Relaxed structures from a DFT study of Cu on Ge's site in Ge (Fd-3m); at the measured lattice

They can include metastable forms, forms that only their symmetry keeps from distorting, and reference structures, such as a clean host or a free molecule. Many lattices were held, and may come from another functional. Learned potentials proposed many of the starting structures, and made any amorphous part.

A supercell with the defect (1 Cu and 215 Ge atoms, charge -3), relaxed in r2SCAN:
216
Lattice="-16.9712 0.0001 0 -0.0001 16.9732 0 0 0 -16.9735" pbc="T T T"
Ge -2.01 9.306 -16.379
Ge -16.27 0.693 -16.267
Ge -10.604 0.71 -16.266
Ge -4.947 0.703 -16.265
Ge -13.44 3.538 -16.264
Ge -7.78 3.534 -16.27
Ge -2.117 3.548 -16.271
Ge -16.263 6.4 -16.267
Ge -10.611 6.368 -16.265
Ge -4.944 6.371 -16.287
Ge -13.473 9.194 -16.267
Ge -7.766 9.198 -16.271
Ge -16.369 11.918 -16.344
Ge -10.622 12.017 -16.267
Ge -4.915 12.023 -16.267
Ge -13.44 14.848 -16.281
Ge -7.777 14.847 -16.264
Ge -2.121 14.814 -16.267
Ge -12.023 2.122 -14.852
Ge -6.359 2.125 -14.855
Ge -0.706 2.124 -14.858
Ge -14.861 4.964 -14.865
Ge -9.19 4.956 -14.855
Ge -3.532 4.967 -14.856
Ge -12.035 7.793 -14.865
Ge -6.348 7.783 -14.856
Ge -0.752 7.814 -14.886
Ge -9.191 10.609 -14.857
Ge -3.501 10.563 -14.886
Ge -14.868 10.663 -14.873
Ge -6.351 13.426 -14.865
Ge -0.652 13.418 -14.873
Ge -9.192 16.265 -14.852
Ge -3.523 16.253 -14.865
Ge -12.031 13.439 -14.849
Ge -14.848 16.256 -14.849
Ge -16.263 9.195 -13.472
Ge -2.12 12.023 -13.472
Ge -13.44 0.705 -13.439
Ge -7.776 0.706 -13.439
Ge -2.123 0.703 -13.441
Ge -16.264 3.54 -13.44
Ge -10.608 3.539 -13.439
Ge -4.943 3.542 -13.445
Ge -13.443 6.37 -13.442
Ge -7.772 6.373 -13.445
Ge -2.101 6.371 -13.444
Ge -10.611 9.193 -13.44
Ge -4.944 9.214 -13.444
Ge -13.432 12.007 -13.428
Ge -7.774 12.023 -13.44
Ge -10.61 14.847 -13.439
Ge -4.945 14.845 -13.442
Ge -16.28 14.856 -13.429
Ge -14.851 2.123 -12.025
Ge -9.192 2.123 -12.025
Ge -3.533 2.125 -12.028
Ge -0.712 4.949 -12.022
Ge -12.025 4.956 -12.028
Ge -6.358 4.957 -12.029
Ge -14.861 7.793 -12.036
Ge -9.19 7.782 -12.028
Ge -3.532 7.783 -12.039
Ge -12.01 10.613 -12.012
Ge -6.366 10.603 -12.022
Ge -0.706 10.61 -12.048
Ge -14.849 13.438 -12.029
Ge -9.192 13.436 -12.025
Ge -3.523 13.426 -12.036
Ge -12.025 16.263 -12.023
Ge -6.359 16.262 -12.028
Ge -0.703 16.277 -12.012
Ge -16.265 0.712 -10.598
Ge -10.61 0.705 -10.608
Ge -4.948 0.706 -10.611
Ge -13.438 3.537 -10.609
Ge -7.776 3.539 -10.611
Ge -2.118 3.534 -10.607
Ge -16.264 6.367 -10.613
Ge -10.608 6.367 -10.611
Ge -4.943 6.372 -10.615
Ge -13.44 9.192 -10.61
Ge -7.78 9.197 -10.607
Ge -2.117 9.198 -10.621
Ge -16.27 12.017 -10.616
Ge -10.603 12.022 -10.598
Ge -4.948 12.023 -10.613
Ge -13.441 14.846 -10.604
Ge -7.778 14.849 -10.609
Ge -2.124 14.847 -10.61
Ge -12.025 2.12 -9.192
Ge -6.362 2.123 -9.195
Ge -0.711 2.122 -9.195
Ge -14.852 4.952 -9.195
Ge -9.192 4.953 -9.195
Ge -3.533 4.956 -9.197
Ge -12.023 7.78 -9.194
Ge -6.359 7.782 -9.197
Ge -0.706 7.785 -9.196
Ge -14.855 10.607 -9.192
Ge -9.192 10.605 -9.195
Ge -3.53 10.609 -9.196
Ge -12.028 13.432 -9.188
Ge -6.362 13.435 -9.195
Ge -0.709 13.431 -9.192
Ge -14.855 16.259 -9.188
Ge -9.195 16.262 -9.192
Ge -3.535 16.265 -9.195
Ge -13.441 0.7 -7.773
Ge -7.779 0.705 -7.777
Ge -2.122 0.71 -7.783
Ge -16.265 3.525 -7.784
Ge -10.61 3.535 -7.777
Ge -4.948 3.539 -7.778
Ge -13.44 6.366 -7.777
Ge -7.776 6.367 -7.778
Ge -2.123 6.368 -7.776
Ge -16.27 9.195 -7.765
Ge -10.604 9.194 -7.783
Ge -4.947 9.192 -7.776
Ge -13.445 12.018 -7.767
Ge -7.789 12.021 -7.784
Ge -2.121 12.017 -7.765
Ge -16.269 14.843 -7.767
Ge -10.614 14.846 -7.773
Ge -4.949 14.847 -7.777
Ge -14.855 2.115 -6.358
Ge -9.195 2.12 -6.361
Ge -3.535 2.122 -6.364
Ge -0.703 4.94 -6.376
Ge -12.024 4.951 -6.362
Ge -6.359 4.956 -6.362
Ge -14.848 7.777 -6.355
Ge -9.192 7.78 -6.364
Ge -3.523 7.792 -6.352
Ge -12.018 10.598 -6.368
Ge -6.375 10.613 -6.376
Ge -9.199 13.432 -6.358
Ge -3.538 13.439 -6.355
Ge -12.031 16.257 -6.356
Ge -6.364 16.263 -6.362
Ge -0.718 16.269 -6.368
Ge -0.708 10.607 -6.341
Ge -14.868 13.419 -6.344
Ge -16.28 6.356 -4.955
Ge -4.959 12.006 -4.955
Ge -16.268 0.695 -4.942
Ge -10.614 0.7 -4.946
Ge -4.949 0.705 -4.946
Ge -13.441 3.532 -4.945
Ge -7.778 3.537 -4.949
Ge -2.124 3.538 -4.946
Ge -10.61 6.366 -4.946
Ge -4.945 6.37 -4.944
Ge -13.44 9.208 -4.946
Ge -7.777 9.192 -4.946
Ge -2.121 9.194 -4.913
Ge -16.274 12.013 -4.903
Ge -10.619 12.018 -4.942
Ge -13.446 14.841 -4.94
Ge -7.783 14.846 -4.945
Ge -2.107 14.847 -4.946
Ge -12.028 2.115 -3.531
Ge -6.362 2.123 -3.535
Ge -0.709 2.12 -3.53
Ge -14.849 4.957 -3.537
Ge -9.192 4.952 -3.535
Ge -3.523 4.964 -3.525
Ge -12.031 7.777 -3.538
Ge -6.351 7.792 -3.525
Ge -0.652 7.8 -3.518
Ge -14.884 10.546 -3.502
Ge -9.195 10.607 -3.53
Ge -3.515 10.663 -3.518
Ge -12.043 13.419 -3.518
Ge -6.358 13.438 -3.537
Ge -0.77 13.403 -3.502
Ge -14.868 16.245 -3.518
Ge -9.199 16.259 -3.531
Ge -3.538 16.256 -3.538
Ge -13.444 0.695 -2.117
Ge -7.789 0.712 -2.121
Ge -2.121 0.693 -2.116
Ge -16.27 3.544 -2.116
Ge -10.603 3.526 -2.121
Ge -4.948 3.54 -2.122
Ge -13.432 6.356 -2.106
Ge -7.774 6.367 -2.122
Ge -2.12 6.399 -2.122
Ge -10.621 9.194 -2.116
Ge -4.915 9.195 -2.122
Ge -13.484 12.013 -2.112
Ge -7.771 12.017 -2.116
Ge -16.274 14.804 -2.112
Ge -10.619 14.843 -2.117
Ge -4.959 14.856 -2.106
Ge -16.369 9.271 -2.017
Ge -2.044 11.918 -2.017
Ge -14.869 7.801 -0.762
Ge -3.515 13.419 -0.762
Ge -14.855 2.12 -0.706
Ge -9.192 2.122 -0.704
Ge -3.53 2.124 -0.708
Ge -12.01 4.94 -0.712
Ge -6.366 4.949 -0.702
Ge -0.706 4.976 -0.709
Ge -9.191 7.785 -0.708
Ge -3.502 7.814 -0.662
Ge -12.045 10.607 -0.706
Ge -6.339 10.61 -0.709
Cu -0.694 10.621 -0.72
Ge -9.195 13.431 -0.706
Ge -0.708 16.242 -0.706
Ge -12.018 16.27 -0.696
Ge -6.375 16.277 -0.712
Ge -14.884 13.403 -0.645

A supercell with the defect (1 Cu and 216 Ge atoms, charge +1), relaxed in r2SCAN:
217
Lattice="-16.9712 0.0001 0 -0.0001 16.9732 0 0 0 -16.9735" pbc="T T T"
Ge -16.253 0.696 -16.272
Ge -10.605 0.704 -16.269
Ge -4.963 0.715 -16.277
Ge -13.421 3.528 -16.281
Ge -7.782 3.537 -16.268
Ge -2.133 3.547 -16.272
Ge -16.273 6.379 -16.28
Ge -10.604 6.367 -16.268
Ge -4.959 6.372 -16.273
Ge -13.434 9.197 -16.268
Ge -7.78 9.195 -16.267
Ge -2.125 9.196 -16.268
Ge -16.263 12.019 -16.268
Ge -10.607 12.021 -16.267
Ge -4.953 12.019 -16.266
Ge -13.429 14.843 -16.274
Ge -7.782 14.849 -16.266
Ge -2.114 14.838 -16.278
Ge -12.013 2.122 -14.853
Ge -6.371 2.122 -14.852
Ge -0.706 2.123 -14.878
Ge -14.801 4.999 -14.9
Ge -9.191 4.953 -14.855
Ge -3.544 4.96 -14.861
Ge -12.011 7.789 -14.858
Ge -6.366 7.783 -14.853
Ge -0.706 7.788 -14.853
Ge -14.847 10.609 -14.854
Ge -9.191 10.61 -14.854
Ge -3.537 10.609 -14.854
Ge -12.018 13.435 -14.853
Ge -6.371 13.431 -14.856
Ge -0.707 13.43 -14.853
Ge -3.576 16.225 -14.89
Ge -14.841 16.258 -14.861
Ge -9.192 16.265 -14.854
Ge -2.162 0.667 -13.474
Ge -16.219 3.581 -13.484
Ge -13.43 0.696 -13.449
Ge -7.783 0.705 -13.437
Ge -10.603 3.536 -13.438
Ge -4.957 3.546 -13.448
Ge -13.421 6.38 -13.429
Ge -7.781 6.367 -13.439
Ge -2.133 6.371 -13.448
Ge -16.264 9.197 -13.437
Ge -10.604 9.198 -13.436
Ge -4.954 9.195 -13.438
Ge -13.434 12.02 -13.439
Ge -7.782 12.019 -13.435
Ge -2.124 12.018 -13.437
Ge -16.255 14.845 -13.448
Ge -10.606 14.848 -13.438
Ge -4.964 14.838 -13.427
Ge -14.825 2.123 -12.024
Ge -9.192 2.122 -12.024
Ge -3.561 2.121 -12.022
Cu -0.692 2.126 -12.028
Ge -12.013 4.952 -12.024
Ge -6.371 4.951 -12.023
Ge -0.705 4.975 -12.025
Ge -14.849 7.788 -12.024
Ge -9.192 7.781 -12.024
Ge -3.535 7.787 -12.024
Ge -12.02 10.609 -12.024
Ge -6.366 10.608 -12.023
Ge -0.707 10.609 -12.023
Ge -14.85 13.431 -12.024
Ge -9.194 13.436 -12.023
Ge -3.537 13.429 -12.021
Ge -0.707 16.24 -12.021
Ge -12.015 16.267 -12.024
Ge -6.373 16.265 -12.022
Ge -16.224 0.664 -10.564
Ge -10.605 0.706 -10.607
Ge -4.959 0.694 -10.596
Ge -13.431 3.547 -10.597
Ge -7.784 3.536 -10.606
Ge -2.163 3.574 -10.568
Ge -16.254 6.371 -10.597
Ge -10.605 6.367 -10.605
Ge -4.964 6.377 -10.615
Ge -13.434 9.196 -10.605
Ge -7.783 9.195 -10.607
Ge -2.123 9.196 -10.607
Ge -16.265 12.018 -10.607
Ge -10.605 12.018 -10.607
Ge -4.955 12.018 -10.604
Ge -13.424 14.838 -10.616
Ge -7.784 14.847 -10.604
Ge -2.135 14.843 -10.595
Ge -12.015 2.122 -9.195
Ge -6.373 2.12 -9.193
Ge -0.708 2.121 -9.168
Ge -14.841 4.96 -9.186
Ge -9.193 4.953 -9.192
Ge -3.577 4.991 -9.151
Ge -12.018 7.783 -9.194
Ge -6.371 7.786 -9.19
Ge -0.707 7.786 -9.194
Ge -14.848 10.609 -9.193
Ge -9.193 10.608 -9.193
Ge -3.538 10.607 -9.192
Ge -12.014 13.43 -9.19
Ge -6.368 13.433 -9.193
Ge -0.709 13.429 -9.193
Ge -14.808 16.223 -9.151
Ge -9.194 16.264 -9.192
Ge -3.546 16.257 -9.185
Ge -13.423 0.714 -7.765
Ge -7.784 0.702 -7.775
Ge -2.135 0.694 -7.771
Ge -16.254 3.547 -7.773
Ge -10.607 3.537 -7.776
Ge -4.965 3.525 -7.765
Ge -13.429 6.372 -7.771
Ge -7.782 6.365 -7.777
Ge -2.114 6.377 -7.765
Ge -16.263 9.195 -7.776
Ge -10.607 9.194 -7.777
Ge -4.954 9.194 -7.776
Ge -13.436 12.019 -7.777
Ge -7.782 12.019 -7.776
Ge -2.126 12.018 -7.775
Ge -16.275 14.837 -7.765
Ge -10.607 14.848 -7.776
Ge -4.96 14.842 -7.77
Ge -14.85 2.122 -6.359
Ge -9.194 2.122 -6.364
Ge -3.537 2.12 -6.356
Ge -12.019 4.952 -6.363
Ge -6.371 4.955 -6.358
Ge -0.706 4.951 -6.358
Ge -14.849 7.783 -6.363
Ge -9.193 7.781 -6.364
Ge -3.54 7.787 -6.357
Ge -12.02 10.608 -6.365
Ge -6.366 10.608 -6.364
Ge -0.707 10.608 -6.364
Ge -14.846 13.431 -6.358
Ge -9.193 13.436 -6.364
Ge -3.538 13.433 -6.362
Ge -12.014 16.262 -6.358
Ge -6.369 16.265 -6.361
Ge -0.709 16.265 -6.357
Ge -16.265 0.705 -4.946
Ge -10.605 0.706 -4.946
Ge -4.955 0.702 -4.945
Ge -13.434 3.537 -4.948
Ge -7.783 3.534 -4.947
Ge -2.124 3.535 -4.946
Ge -16.263 6.367 -4.947
Ge -10.607 6.365 -4.949
Ge -4.953 6.365 -4.947
Ge -13.435 9.194 -4.949
Ge -7.781 9.193 -4.949
Ge -2.122 9.196 -4.946
Ge -16.266 12.019 -4.947
Ge -10.608 12.021 -4.949
Ge -4.954 12.019 -4.947
Ge -13.436 14.849 -4.947
Ge -7.782 14.848 -4.947
Ge -2.127 14.846 -4.946
Ge -12.02 2.123 -3.537
Ge -6.366 2.122 -3.536
Ge -0.707 2.122 -3.536
Ge -14.847 4.953 -3.537
Ge -9.192 4.953 -3.538
Ge -3.537 4.952 -3.536
Ge -12.019 7.782 -3.538
Ge -6.365 7.781 -3.536
Ge -0.706 7.781 -3.537
Ge -14.847 10.609 -3.537
Ge -9.192 10.609 -3.537
Ge -3.537 10.609 -3.536
Ge -12.019 13.437 -3.536
Ge -6.366 13.436 -3.536
Ge -0.707 13.436 -3.536
Ge -14.848 16.265 -3.537
Ge -9.192 16.265 -3.535
Ge -3.538 16.264 -3.535
Ge -13.434 0.704 -2.124
Ge -7.782 0.706 -2.122
Ge -2.123 0.705 -2.124
Ge -16.264 3.536 -2.125
Ge -10.604 3.535 -2.125
Ge -4.954 3.537 -2.123
Ge -13.434 6.367 -2.125
Ge -7.78 6.365 -2.122
Ge -2.125 6.367 -2.123
Ge -16.265 9.197 -2.125
Ge -10.607 9.194 -2.122
Ge -4.953 9.194 -2.121
Ge -13.435 12.021 -2.123
Ge -7.781 12.021 -2.121
Ge -2.122 12.019 -2.123
Ge -16.263 14.848 -2.123
Ge -10.607 14.849 -2.122
Ge -4.953 14.848 -2.122
Ge -14.849 2.122 -0.716
Ge -9.192 2.123 -0.709
Ge -3.535 2.122 -0.714
Ge -12.011 4.957 -0.717
Ge -6.366 4.952 -0.711
Ge -0.706 4.952 -0.715
Ge -14.843 7.789 -0.717
Ge -9.19 7.782 -0.71
Ge -3.536 7.783 -0.71
Ge -12.019 10.611 -0.71
Ge -6.365 10.609 -0.709
Ge -0.706 10.609 -0.709
Ge -14.849 13.435 -0.711
Ge -9.193 13.437 -0.709
Ge -3.539 13.431 -0.714
Ge -12.018 16.266 -0.711
Ge -6.37 16.263 -0.713
Ge -0.706 16.266 -0.714
